Relaxed surfaces of NiCo3As12 (R-3)

Miller indices refer to the conventional cell with roughly a = 11.6 Å, c = 7.1 Å. A slab's termination, or an adsorbate's site, needn't be the most stable one. Unless it was free, the lattice is the bulk crystal's, which may come from another functional.

A (02-21) slab (36 As, 9 Co and 3 Ni atoms), relaxed in r2SCAN with the first 24 atoms held:
48
Lattice="8.2353 0 0 -0.0147 8.2352 0 0 0 25.1592" pbc="T T F"
As 1.245 4.116 5.863
As 6.962 4.098 5.857
As 8.219 1.182 6.217
As 8.214 7.065 6.203
Co 1.984 2.11 6.728
Co 6.224 2.12 6.727
Co 1.966 6.118 6.729
Ni 6.203 6.127 6.736
As 5.363 0.016 7.315
As 4.102 2.879 7.322
As 4.071 5.354 7.346
As 2.811 8.233 7.311
As 6.987 2.836 8.697
As 1.23 2.863 8.67
As 1.227 5.39 8.697
As 6.992 5.357 8.725
As 4.134 2.878 9.921
As 4.104 5.356 9.945
As 2.82 8.209 9.878
As 5.406 8.232 9.881
Ni 2.051 2.055 10.699
Co 6.169 2.055 10.699
Co 2.044 6.173 10.699
Co 6.162 6.173 10.699
As 8.207 1.234 11.485
As 8.218 6.99 11.456
As 1.268 4.138 11.569
As 6.922 4.116 11.558
As 5.366 1.27 12.743
As 2.869 6.937 12.737
As 5.337 6.964 12.718
As 2.89 1.247 12.756
As 8.228 1.241 14.098
As 1.267 4.117 14.108
As 6.978 4.099 14.1
As 0.002 7.007 14.064
Co 2.062 2.052 14.79
Co 6.166 2.053 14.788
Co 2.04 6.19 14.801
Ni 6.163 6.189 14.777
As 4.122 2.982 15.104
As 4.094 5.259 15.226
As 2.948 0.006 15.482
As 5.325 0.022 15.72
As 7.012 2.882 16.849
As 1.25 2.856 16.885
As 1.187 5.38 16.863
As 6.943 5.4 16.91

A (02-21) slab (36 As, 9 Co and 3 Ni atoms), relaxed in r2SCAN with the first 24 atoms held:
48
Lattice="8.2353 0 0 -0.0147 8.2352 0 0 0 25.1592" pbc="T T F"
As 6.932 5.411 5.74
As 1.241 2.862 5.769
As 7.008 2.897 5.816
As 1.175 5.383 5.794
As 5.313 0.026 6.949
As 2.936 0.01 7.167
As 4.086 5.263 7.417
As 4.112 2.988 7.535
Co 2.048 2.063 7.859
Co 6.158 2.063 7.868
Co 2.028 6.188 7.851
Ni 6.159 6.186 7.875
As 8.217 1.247 8.561
As 1.257 4.121 8.574
As 6.971 4.102 8.583
As -0.006 7.008 8.592
As 2.87 1.274 9.878
As 5.349 1.298 9.903
As 2.857 6.923 9.9
As 5.335 6.947 9.925
As 1.268 4.136 11.139
As 6.918 4.114 11.142
As 8.204 1.232 11.183
As 8.219 6.99 11.207
Ni 2.057 2.046 11.955
Co 6.158 2.046 11.955
Co 2.046 6.182 11.954
Co 6.154 6.18 11.952
As 4.128 2.873 12.748
As 4.102 5.367 12.723
As 2.816 8.209 12.883
As 5.402 8.229 12.87
As 6.989 5.357 13.933
As 6.983 2.835 13.962
As 1.23 2.86 13.991
As 1.226 5.388 13.963
As 4.101 2.882 15.347
As 4.07 5.354 15.322
As 5.366 0.017 15.411
As 2.81 8.234 15.422
Co 1.981 2.117 15.945
Co 6.227 2.128 15.944
Co 1.963 6.113 15.942
Ni 6.205 6.123 15.934
As 8.219 1.187 16.455
As 8.214 7.063 16.467
As 1.245 4.117 16.804
As 6.961 4.1 16.811

A (02-21) slab with F added as an adsorbate (36 As, 9 Co, 1 F and 3 Ni atoms), relaxed in r2SCAN with the first 24 atoms held:
49
Lattice="8.2353 0 0 -0.0147 8.2352 0 0 0 25.1592" pbc="T T F"
As 1.245 4.116 5.863
As 6.962 4.098 5.857
As 8.219 1.182 6.217
As 8.214 7.065 6.203
Co 1.984 2.11 6.728
Co 6.224 2.12 6.727
Co 1.966 6.118 6.729
Ni 6.203 6.127 6.736
As 5.363 0.016 7.315
As 4.102 2.879 7.322
As 4.071 5.354 7.346
As 2.811 8.233 7.311
As 6.987 2.836 8.697
As 1.23 2.863 8.67
As 1.227 5.39 8.697
As 6.992 5.357 8.725
As 4.134 2.878 9.921
As 4.104 5.356 9.945
As 2.82 8.209 9.878
As 5.406 8.232 9.881
Ni 2.051 2.055 10.699
Co 6.169 2.055 10.699
Co 2.044 6.173 10.699
Co 6.162 6.173 10.699
As 8.207 1.231 11.482
As 6.922 4.115 11.52
As 8.218 6.986 11.46
As 1.283 4.137 11.556
As 2.865 6.936 12.747
As 5.336 6.965 12.726
As 2.885 1.25 12.773
As 5.36 1.27 12.751
As 6.96 4.114 14
As 8.224 1.226 14.094
As 1.26 4.109 14.073
As -0.005 6.991 14.074
Co 2.043 2.052 14.809
Co 6.166 2.055 14.795
Co 2.027 6.17 14.809
Ni 6.156 6.173 14.794
As 4.109 2.973 15.147
As 4.084 5.243 15.199
As 2.919 8.232 15.505
As 5.322 0.024 15.746
As 7.105 2.951 16.71
As 1.183 5.342 16.885
As 1.335 2.831 16.966
As 6.919 5.408 16.964
F 6.434 2.297 18.201

A (02-21) slab with F added as an adsorbate (36 As, 9 Co, 1 F and 3 Ni atoms), relaxed in r2SCAN with the first 24 atoms held:
49
Lattice="8.2353 0 0 -0.0147 8.2352 0 0 0 25.1592" pbc="T T F"
As 1.245 4.116 5.863
As 6.962 4.098 5.857
As 8.219 1.182 6.217
As 8.214 7.065 6.203
Co 1.984 2.11 6.728
Co 6.224 2.12 6.727
Co 1.966 6.118 6.729
Ni 6.203 6.127 6.736
As 5.363 0.016 7.315
As 4.102 2.879 7.322
As 4.071 5.354 7.346
As 2.811 8.233 7.311
As 6.987 2.836 8.697
As 1.23 2.863 8.67
As 1.227 5.39 8.697
As 6.992 5.357 8.725
As 4.134 2.878 9.921
As 4.104 5.356 9.945
As 2.82 8.209 9.878
As 5.406 8.232 9.881
Ni 2.051 2.055 10.699
Co 6.169 2.055 10.699
Co 2.044 6.173 10.699
Co 6.162 6.173 10.699
As 8.218 6.99 11.449
As 8.206 1.231 11.474
As 6.924 4.111 11.529
As 1.271 4.137 11.556
As 2.862 6.94 12.744
As 5.328 6.976 12.721
As 2.885 1.264 12.763
As 5.36 1.275 12.756
As 8.225 1.227 14.085
As 1.259 4.11 14.072
As 6.967 4.116 14.05
As -0.008 7.003 14.058
Co 2.044 2.04 14.793
Co 6.169 2.037 14.801
Co 2.014 6.18 14.803
Ni 6.15 6.206 14.762
As 4.113 2.963 15.138
As 4.082 5.252 15.189
As 2.839 8.229 15.643
As 5.425 0.013 15.857
As 7.123 3.016 16.682
As 1.31 2.858 16.899
As 1.17 5.409 16.852
As 6.886 5.493 16.938
F 2.618 0.001 17.404
